Relaxed structures from a DFT study of Mn on Ga's site at the threading mixed (a+c) dislocation in GaN (P63mc)

They can include metastable forms and reference structures, such as a clean host or a free molecule. Learned potentials proposed many of the starting structures, and made any amorphous part.

The defect in the dipole's cell (Ga335MnN336, charge +1, net moment 3 μB), relaxed in r2SCAN:
672
Lattice="19.2073 -19.3712 2.4399 18.9034 19.3712 -3.2153 0 0 10.3674" pbc="T T T"
N 16.955 11.996 -1.874
N 21.716 9.215 -1.771
N 20.17 11.986 -1.76
N 23.339 11.994 -1.789
N 15.473 14.847 -1.826
N 18.723 14.772 -1.667
Ga 13.681 10.158 -1.557
N 21.919 14.763 -1.64
Ga 28.045 7.466 -1.465
N 17.444 17.577 -1.459
Ga 26.454 10.167 -1.355
N 20.621 17.538 -1.441
Ga 16.897 10.117 -1.28
Ga 15.341 12.945 -1.329
Ga 24.922 7.424 -1.184
Ga 23.305 10.158 -1.173
Ga 24.94 12.916 -1.18
Ga 26.638 4.717 -1.102
Ga 18.553 7.35 -1.141
Ga 21.765 7.389 -1.08
Ga 20.119 10.133 -1.149
Ga 18.576 12.9 -1.134
Ga 21.777 12.907 -1.09
Ga 17.154 15.703 -1.014
Ga 20.343 4.614 -0.909
Ga 23.523 4.649 -0.93
Ga 20.359 15.673 -0.945
Ga 28.587 2.102 -0.804
Ga 35.305 0.997 -0.668
Ga 32.16 1.301 -0.664
Ga 25.454 1.916 -0.687
Ga 19.08 18.455 -0.727
Ga 19.142 1.824 -0.621
Ga 22.3 1.868 -0.628
Ga 30.298 -0.513 -0.513
Ga 21.059 -0.924 -0.294
Ga 24.217 -0.888 -0.323
Ga 27.351 -0.804 -0.346
N 7.074 4.64 -0.285
N 32.548 4.844 -0.31
Ga 12.847 0.539 -0.127
Ga 34.157 3.81 -0.128
N 10.349 4.574 -0.116
N 8.861 7.395 -0.068
Ga 26.214 -3.634 0.016
Ga 9.877 0.84 0.029
Ga 3.556 0.919 0.042
Ga 6.724 0.911 0.034
N 31.324 -4.395 0.119
N 10.525 10.206 0.093
Ga 29.493 -3.575 0.233
N 12.119 7.323 0.215
Ga 16.794 -3.794 0.322
Ga 5.438 3.693 0.257
Ga 8.649 3.662 0.327
N 13.714 4.408 0.399
N 29.557 4.821 0.367
Ga 7.209 6.467 0.449
N 13.724 10.178 0.415
N 27.995 7.473 0.478
Ga 11.924 3.573 0.554
Ga 10.428 6.41 0.635
N 15.332 7.282 0.588
N 26.412 10.183 0.59
N 15.375 12.969 0.638
Ga 31.278 -6.304 0.722
N 12.204 -4.766 0.735
N 16.92 10.123 0.685
Ga 15.401 -6.577 0.845
Ga 31.197 4.114 0.805
N 26.61 4.689 0.841
N 18.571 7.331 0.823
N 24.902 7.417 0.762
N 20.119 10.136 0.809
N 23.284 10.167 0.778
N 18.573 12.92 0.826
N 24.896 12.946 0.769
N 10.647 -7.434 0.9
N 17.134 4.504 0.929
N 21.768 7.375 0.875
Ga 12.084 9.201 0.861
N 21.751 12.929 0.864
N 17.131 15.732 0.947
N 33.476 -1.654 0.984
N 23.533 4.623 1.022
Ga 13.675 6.285 1.013
Ga 29.616 6.628 0.974
N 20.321 15.706 1.012
Ga 13.851 -9.255 1.098
N 28.632 2.023 1.142
N 20.37 4.582 1.051
Ga 28.022 9.282 1.093
Ga 13.699 12.049 1.064
N 7.553 -7.388 1.245
Ga 13.846 -4.053 1.194
Ga 33.119 -3.542 1.229
Ga 15.281 9.17 1.184
N 19.033 18.494 1.228
Ga 12.278 -6.575 1.348
N 9.224 -4.665 1.272
N 35.328 1.041 1.293
N 32.201 1.356 1.273
N 19.171 1.78 1.338
N 22.334 1.835 1.329
N 25.492 1.876 1.269
Ga 26.509 6.535 1.343
Ga 16.938 11.979 1.342
N 30.293 -0.553 1.401
N 16.013 1.633 1.354
Ga 16.957 6.399 1.403
Ga 18.515 9.199 1.402
Ga 24.883 9.251 1.355
Ga 23.341 11.993 1.444
Ga 15.456 14.795 1.38
Ga 10.696 -9.231 1.525
N 6.157 -4.608 1.496
Ga 28.208 3.853 1.466
Ga 23.378 6.482 1.53
Ga 21.721 9.227 1.459
Ga 20.159 11.978 1.466
N 11.198 -1.983 1.565
N 24.247 -0.924 1.631
N 27.375 -0.854 1.603
Ga 15.615 3.506 1.592
Ga 20.196 6.451 1.552
Ga 18.703 14.747 1.554
Ga 21.901 14.747 1.589
N 8.053 -1.85 1.682
N 14.761 -1.368 1.705
N 17.906 -1.057 1.725
N 21.086 -0.964 1.663
Ga 35.142 -0.843 1.72
Ga 18.817 3.653 1.747
Ga 25.143 3.738 1.694
Ga 9.164 -6.501 1.79
N 4.889 -1.832 1.754
Ga 32.113 -0.568 1.847
N 12.831 0.57 1.803
Ga 22.003 3.7 1.774
N 34.139 3.884 1.799
Ga 17.424 17.539 1.765
Ga 20.596 17.514 1.786
Ga 10.828 -3.82 1.855
N 23.038 -3.711 1.943
N 19.879 -3.747 2.022
N 26.245 -3.674 1.977
N 3.581 0.943 1.997
N 6.749 0.939 1.989
N 9.892 0.882 1.98
Ga 23.964 0.95 2.047
Ga 27.139 1.032 1.978
Ga 30.307 1.432 1.975
N 23.062 -14.726 2.117
Ga 7.764 -3.708 2.136
Ga 17.671 0.829 2.106
Ga 20.806 0.911 2.08
Ga 33.827 2.031 2.089
N 19.891 -14.717 2.182
N 24.827 -11.97 2.247
N 21.629 -6.484 2.189
N 24.821 -6.459 2.167
N 29.51 -3.569 2.176
Ga 14.652 0.577 2.25
N 5.464 3.718 2.215
N 21.631 -11.978 2.266
N 23.273 -9.224 2.258
N 26.489 -9.2 2.315
N 28.059 -6.404 2.315
N 16.774 -3.879 2.259
Ga 4.628 -3.692 2.251
Ga 29.032 -1.684 2.33
N 8.682 3.698 2.289
N 16.771 -14.64 2.374
N 18.479 -11.959 2.434
N 20.099 -9.241 2.361
N 18.48 -6.531 2.377
Ga 19.557 -1.881 2.441
Ga 22.717 -1.84 2.382
Ga 25.876 -1.793 2.372
Ga 12.874 -1.397 2.407
Ga 9.701 -1.003 2.385
Ga 6.516 -0.931 2.447
N 7.233 6.487 2.409
Ga 19.588 -18.446 2.508
Ga 16.392 -2.032 2.535
Ga 3.342 -0.924 2.481
N 11.958 3.596 2.512
N 16.945 -9.244 2.629
N 31.107 3.738 2.602
N 10.464 6.43 2.602
Ga 21.469 -15.684 2.715
N 31.343 -6.295 2.698
Ga 21.495 -4.62 2.689
Ga 24.669 -4.585 2.662
Ga 11.56 1.699 2.713
Ga 2.033 1.847 2.722
Ga 5.205 1.849 2.705
Ga 8.379 1.817 2.721
Ga 18.329 -15.669 2.823
Ga 23.223 -12.908 2.848
N 15.344 -11.911 2.774
Ga 23.24 -7.37 2.842
N 15.344 -6.553 2.783
Ga 27.922 -4.505 2.784
N 12.119 9.196 2.833
Ga 20.066 -12.915 2.939
Ga 21.701 -10.151 2.937
Ga 24.876 -10.127 2.907
Ga 26.442 -7.331 2.894
Ga 18.392 -4.677 2.862
Ga 7.097 4.612 2.937
Ga 32.693 4.711 2.912
N 29.576 6.514 2.91
Ga 28.085 -10.116 3.031
N 13.791 -9.23 3.037
Ga 20.094 -7.404 2.953
N 13.728 -3.776 3.013
N 13.737 6.298 2.992
N 27.981 9.233 3.034
N 13.72 12.064 3.038
Ga 18.56 -10.152 3.124
Ga 29.678 -7.278 3.132
Ga 10.357 4.53 3.097
Ga 8.851 7.377 3.149
Ga 16.946 -12.867 3.186
Ga 16.974 -7.427 3.244
N 33.113 -3.525 3.187
N 15.311 9.17 3.156
N 12.201 -11.878 3.253
N 12.215 -6.522 3.288
Ga 15.319 -4.714 3.337
Ga 31.364 -4.435 3.347
N 26.463 6.488 3.286
N 24.859 9.231 3.302
Ga 10.491 10.188 3.305
N 16.957 11.994 3.31
N 28.139 3.766 3.401
N 16.984 6.379 3.37
Ga 12.081 7.294 3.425
N 18.529 9.195 3.364
N 21.716 9.216 3.413
N 20.17 11.988 3.424
N 23.339 11.995 3.395
N 15.483 14.837 3.352
Ga 15.425 -10.119 3.47
N 10.639 -9.2 3.467
N 15.543 3.521 3.527
N 20.188 6.428 3.509
N 23.349 6.449 3.481
N 18.721 14.777 3.517
N 21.917 14.765 3.545
N 25.088 3.685 3.642
Ga 13.758 4.417 3.638
Ga 29.773 4.713 3.633
Ga 13.681 10.157 3.625
Ga 13.842 -12.744 3.653
Ga 13.843 -7.431 3.688
N 9.104 -6.461 3.734
N 35.098 -0.812 3.673
N 18.774 3.623 3.705
N 21.957 3.658 3.728
Ga 28.063 7.439 3.721
N 20.614 17.541 3.743
N 17.426 17.59 3.727
N 10.733 -3.737 3.79
N 32.093 -0.533 3.789
Ga 15.299 7.287 3.798
Ga 26.459 10.158 3.831
Ga 12.269 -10.085 3.907
N 27.067 0.972 3.937
N 30.22 1.306 3.894
Ga 16.898 10.115 3.904
Ga 15.344 12.937 3.855
Ga 12.35 -4.72 3.981
N 20.752 0.862 4.033
N 23.901 0.896 4.001
N 33.821 2.103 4.033
Ga 18.553 7.35 4.043
Ga 24.924 7.425 4
Ga 20.119 10.134 4.035
Ga 23.305 10.159 4.011
Ga 18.575 12.902 4.049
Ga 24.941 12.914 4.004
Ga 10.709 -7.407 4.146
N 7.697 -3.659 4.082
N 17.622 0.79 4.055
Ga 17.088 4.555 4.142
Ga 26.633 4.721 4.087
Ga 21.765 7.389 4.104
Ga 21.777 12.908 4.094
N 4.576 -3.653 4.203
Ga 33.456 -1.724 4.174
N 14.615 0.55 4.183
Ga 17.151 15.708 4.172
Ga 20.358 15.675 4.239
N 22.667 -1.891 4.337
N 25.832 -1.85 4.327
N 28.968 -1.772 4.292
N 12.821 -1.324 4.343
N 9.641 -0.951 4.345
Ga 20.342 4.614 4.275
Ga 23.52 4.65 4.255
N 19.506 -1.936 4.395
N 3.289 -0.883 4.435
N 6.456 -0.885 4.403
Ga 28.565 2.085 4.383
N 19.61 -18.416 4.465
Ga 7.577 -7.384 4.488
Ga 9.252 -4.687 4.517
N 16.389 -2.111 4.486
Ga 35.3 0.982 4.523
Ga 32.122 1.351 4.458
Ga 25.447 1.914 4.491
Ga 19.071 18.457 4.458
N 21.445 -4.661 4.641
N 24.643 -4.62 4.622
Ga 30.321 -0.532 4.608
Ga 15.987 1.711 4.576
Ga 19.141 1.824 4.563
Ga 22.297 1.868 4.555
N 21.488 -15.661 4.668
Ga 6.151 -4.622 4.732
N 11.496 1.783 4.671
N 1.981 1.886 4.677
N 5.157 1.889 4.66
N 8.338 1.865 4.678
N 18.339 -15.639 4.77
N 23.233 -12.892 4.802
N 23.221 -7.386 4.796
N 18.315 -4.735 4.807
N 27.917 -4.556 4.753
Ga 11.145 -2.069 4.799
Ga 27.355 -0.808 4.829
N 32.589 4.792 4.833
N 20.058 -12.899 4.887
N 21.686 -10.149 4.887
N 24.882 -10.123 4.865
N 20.048 -7.424 4.9
N 26.448 -7.346 4.858
Ga 8.021 -1.882 4.909
Ga 14.732 -1.283 4.943
Ga 17.884 -0.995 4.947
Ga 21.058 -0.925 4.89
Ga 24.217 -0.888 4.859
N 7.075 4.64 4.898
N 28.111 -10.114 4.997
Ga 4.861 -1.854 4.983
Ga 34.2 3.807 5.021
N 16.916 -12.847 5.122
N 18.522 -10.153 5.068
N 29.718 -7.29 5.106
Ga 12.847 0.54 5.057
N 10.349 4.574 5.068
N 8.862 7.395 5.116
Ga 18.076 -17.5 5.224
N 16.904 -7.462 5.187
Ga 23.011 -3.677 5.17
Ga 26.211 -3.636 5.199
Ga 9.877 0.841 5.213
Ga 3.556 0.918 5.226
Ga 6.724 0.911 5.218
Ga 23.103 -14.752 5.346
N 15.201 -4.807 5.275
N 31.321 -4.396 5.298
Ga 19.864 -3.707 5.255
N 10.526 10.207 5.277
Ga 19.954 -14.753 5.416
N 15.365 -10.148 5.41
Ga 21.627 -6.458 5.421
Ga 24.802 -6.433 5.393
Ga 29.479 -3.567 5.404
Ga 5.44 3.693 5.441
N 12.12 7.323 5.399
Ga 21.665 -11.988 5.5
Ga 24.84 -11.979 5.473
Ga 23.279 -9.215 5.488
Ga 26.475 -9.196 5.537
Ga 28.021 -6.387 5.534
Ga 16.793 -3.795 5.506
Ga 8.65 3.662 5.511
Ga 16.865 -14.694 5.606
N 13.779 -12.821 5.578
Ga 20.126 -9.232 5.598
N 13.767 -7.474 5.627
Ga 18.5 -6.502 5.619
N 13.714 4.408 5.583
N 29.728 4.669 5.589
Ga 7.21 6.467 5.633
N 13.725 10.177 5.599
Ga 18.537 -11.977 5.673
Ga 11.924 3.574 5.738
N 28.037 7.423 5.658
N 12.209 -10.136 5.846
Ga 10.428 6.41 5.819
N 15.333 7.281 5.772
N 26.428 10.164 5.774
N 15.376 12.971 5.824
Ga 16.994 -9.254 5.874
Ga 31.275 -6.304 5.901
N 12.202 -4.768 5.919
N 24.918 7.408 5.947
N 16.921 10.124 5.87
Ga 15.42 -11.954 6.023
Ga 15.401 -6.579 6.029
Ga 31.384 3.817 6.018
N 26.642 4.676 6.028
N 18.573 7.331 6.007
Ga 12.084 9.201 6.045
N 20.122 10.136 5.993
N 23.29 10.162 5.962
N 18.574 12.92 6.009
N 21.754 12.927 6.047
N 24.902 12.938 5.953
N 10.644 -7.437 6.085
N 33.467 -1.67 6.148
N 17.136 4.504 6.113
Ga 29.666 6.526 6.115
N 21.773 7.374 6.059
N 17.13 15.735 6.132
N 20.374 4.581 6.235
N 23.543 4.621 6.207
Ga 13.675 6.285 6.197
Ga 13.702 12.045 6.249
N 20.322 15.706 6.196
Ga 13.85 -9.259 6.28
N 31.963 1.893 6.316
N 28.611 1.972 6.339
Ga 28.041 9.246 6.267
N 7.553 -7.392 6.431
Ga 13.845 -4.056 6.378
Ga 33.114 -3.59 6.38
N 25.482 1.873 6.45
Ga 15.282 9.17 6.368
N 19.035 18.497 6.411
Ga 12.29 -11.923 6.505
Ga 12.277 -6.578 6.533
N 9.223 -4.666 6.457
N 35.248 1.059 6.492
N 16.012 1.633 6.538
N 19.17 1.78 6.522
N 22.331 1.834 6.512
Ga 26.53 6.524 6.526
Ga 24.891 9.244 6.538
Ga 16.939 11.98 6.527
N 30.33 -0.573 6.557
Ga 28.252 3.824 6.619
Ga 16.959 6.399 6.587
Ga 18.516 9.199 6.586
Ga 21.724 9.225 6.642
Ga 20.161 11.977 6.65
Ga 23.344 11.99 6.627
Ga 15.455 14.799 6.569
Ga 10.697 -9.236 6.712
N 6.156 -4.609 6.681
N 11.197 -1.984 6.749
Ga 20.199 6.451 6.735
Ga 23.386 6.48 6.713
Ga 18.703 14.747 6.738
N 21.086 -0.964 6.847
N 24.247 -0.924 6.815
N 27.375 -0.855 6.783
Ga 15.616 3.505 6.776
Ga 21.902 14.746 6.773
N 4.886 -1.831 6.938
N 8.051 -1.85 6.866
N 14.76 -1.368 6.889
N 17.905 -1.058 6.909
Ga 35.121 -0.835 6.91
Ga 18.819 3.653 6.931
Ga 25.157 3.736 6.875
Ga 9.164 -6.503 6.975
Ga 10.828 -3.821 7.039
N 12.83 0.57 6.987
Ga 22.008 3.701 6.957
N 34.128 3.935 6.955
Ga 17.43 17.541 6.95
Ga 20.598 17.515 6.97
N 23.038 -3.711 7.126
Ga 32.046 -0.892 7.115
Ga 30.259 1.306 7.127
N 18.02 -17.457 7.182
N 19.878 -3.748 7.206
N 26.244 -3.676 7.161
N 3.572 0.944 7.182
N 6.746 0.939 7.173
N 9.891 0.882 7.164
Ga 23.957 0.951 7.231
Ga 27.113 1.027 7.171
N 23.066 -14.725 7.3
Ga 7.763 -3.708 7.32
N 29.499 -3.553 7.343
Ga 17.671 0.829 7.29
Ga 20.804 0.912 7.264
Ga 33.739 2.094 7.253
N 19.902 -14.718 7.365
N 21.634 -11.977 7.45
N 24.829 -11.969 7.431
N 23.274 -9.224 7.442
N 21.629 -6.484 7.373
N 24.821 -6.46 7.351
N 16.773 -3.88 7.443
Ga 4.628 -3.692 7.435
Ga 14.652 0.576 7.434
N 5.462 3.718 7.398
N 16.808 -14.636 7.544
N 20.1 -9.24 7.545
N 26.49 -9.199 7.499
N 28.061 -6.401 7.499
Ga 29.003 -1.69 7.521
N 8.681 3.698 7.473
N 18.486 -11.957 7.616
N 18.479 -6.533 7.562
Ga 19.557 -1.882 7.624
Ga 22.716 -1.84 7.566
Ga 25.873 -1.797 7.555
Ga 12.874 -1.396 7.591
Ga 9.7 -1.003 7.569
Ga 6.514 -0.931 7.631
N 7.233 6.487 7.593
Ga 19.589 -18.45 7.693
Ga 16.391 -2.033 7.719
Ga 3.339 -0.923 7.665
N 11.957 3.596 7.696
N 16.944 -9.248 7.815
Ga 24.669 -4.586 7.846
N 10.464 6.43 7.786
Ga 21.475 -15.685 7.899
N 31.346 -6.297 7.88
Ga 21.494 -4.62 7.873
Ga 11.559 1.699 7.896
Ga 2.022 1.848 7.906
Ga 5.2 1.849 7.888
Ga 8.378 1.817 7.905
N 31.231 4.061 7.941
Ga 18.343 -15.673 8.004
Ga 23.225 -12.908 8.031
N 15.348 -11.927 7.964
Ga 23.24 -7.37 8.025
N 15.343 -6.557 7.967
Ga 18.391 -4.678 8.046
Ga 27.925 -4.503 7.966
N 12.12 9.197 8.017
Ga 20.07 -12.915 8.12
Ga 21.702 -10.151 8.12
Ga 24.877 -10.127 8.091
Ga 20.094 -7.404 8.137
Ga 26.443 -7.33 8.078
Ga 7.096 4.612 8.12
N 29.551 6.564 8.056
Ga 28.086 -10.116 8.215
N 13.792 -9.238 8.219
N 13.727 -3.779 8.197
Mn 32.766 4.784 8.164
N 13.738 6.298 8.175
N 27.977 9.247 8.21
N 13.72 12.064 8.222
Ga 18.561 -10.152 8.307
Ga 29.678 -7.279 8.317
N 33.114 -3.522 8.349
Ga 10.357 4.53 8.28
Ga 8.851 7.377 8.332
N 15.311 9.171 8.34
Ga 16.956 -12.87 8.363
N 12.233 -11.908 8.447
Ga 16.973 -7.43 8.428
N 12.216 -6.528 8.472
Ga 15.319 -4.717 8.521
Ga 31.39 -4.451 8.549
N 26.466 6.487 8.471
N 18.529 9.196 8.547
N 24.859 9.23 8.485
Ga 10.491 10.189 8.489
Ga 15.422 -10.133 8.647
N 28.154 3.761 8.556
N 16.984 6.379 8.553
Ga 12.081 7.295 8.608
N 10.649 -9.216 8.652
N 15.544 3.521 8.71
N 20.188 6.428 8.692
N 23.349 6.448 8.663
Ga 13.854 -12.834 8.801
N 25.094 3.683 8.823
Ga 13.758 4.417 8.822
Ga 29.69 4.828 8.822
Ga 13.843 -7.439 8.87
N 9.109 -6.468 8.917
N 35.103 -0.803 8.857
N 18.776 3.623 8.889
N 21.96 3.658 8.911
N 10.734 -3.74 8.974
N 32.088 -0.574 8.967
Ga 15.299 7.287 8.982
Ga 12.277 -10.112 9.086
N 27.084 0.981 9.127
N 30.275 1.348 9.072
Ga 12.35 -4.725 9.164
N 17.623 0.79 9.239
N 20.755 0.862 9.217
N 23.907 0.898 9.187
N 33.796 2.118 9.207
Ga 10.712 -7.419 9.327
N 7.699 -3.662 9.265
Ga 17.089 4.555 9.325
N 4.579 -3.656 9.386
Ga 33.49 -1.723 9.409
N 14.615 0.55 9.367
N 22.667 -1.891 9.52
N 25.833 -1.847 9.509
N 28.966 -1.753 9.467
N 12.821 -1.324 9.526
N 9.642 -0.952 9.528
N 19.507 -1.936 9.579
N 3.29 -0.883 9.619
N 6.457 -0.886 9.587
N 19.585 -18.412 9.651
Ga 7.584 -7.396 9.669
Ga 9.254 -4.692 9.699
N 16.39 -2.11 9.67
N 21.446 -4.66 9.825
N 24.646 -4.618 9.806
Ga 15.987 1.711 9.76
N 5.157 1.889 9.843
N 21.484 -15.661 9.852
Ga 6.153 -4.627 9.915
N 27.924 -4.549 9.937
N 11.496 1.783 9.855
N 1.98 1.888 9.86
N 8.338 1.864 9.862
N 18.329 -15.636 9.956
N 23.233 -12.892 9.985
N 24.883 -10.123 10.049
N 23.222 -7.385 9.98
N 26.45 -7.344 10.041
N 18.315 -4.735 9.991
Ga 11.146 -2.071 9.982
N 20.059 -12.9 10.07
N 21.686 -10.149 10.071
N 20.049 -7.424 10.084
Ga 8.022 -1.884 10.092
Ga 14.732 -1.283 10.126
Ga 17.884 -0.994 10.13
N 28.111 -10.113 10.18
Ga 4.863 -1.856 10.166
N 16.925 -12.843 10.307
N 18.524 -10.152 10.252
N 29.719 -7.289 10.29
Ga 18.045 -17.494 10.406
N 16.904 -7.462 10.37
Ga 19.864 -3.707 10.439
Ga 23.012 -3.677 10.354
Ga 23.101 -14.753 10.53
N 15.202 -4.806 10.459
Ga 19.949 -14.753 10.601
N 15.361 -10.147 10.59
Ga 21.627 -6.458 10.605
Ga 24.803 -6.432 10.577
Ga 21.666 -11.989 10.683
Ga 24.84 -11.979 10.657
Ga 23.279 -9.214 10.672
Ga 26.476 -9.195 10.721
Ga 28.023 -6.386 10.718
Ga 16.861 -14.687 10.795
N 13.79 -12.84 10.775
Ga 20.128 -9.23 10.782
N 13.769 -7.472 10.81
Ga 18.5 -6.502 10.802
Ga 18.544 -11.974 10.857
N 12.216 -10.132 11.026
Ga 16.995 -9.252 11.055
Ga 15.442 -11.942 11.203
Ga 12.268 -11.912 11.684
N 18.019 -17.449 12.358
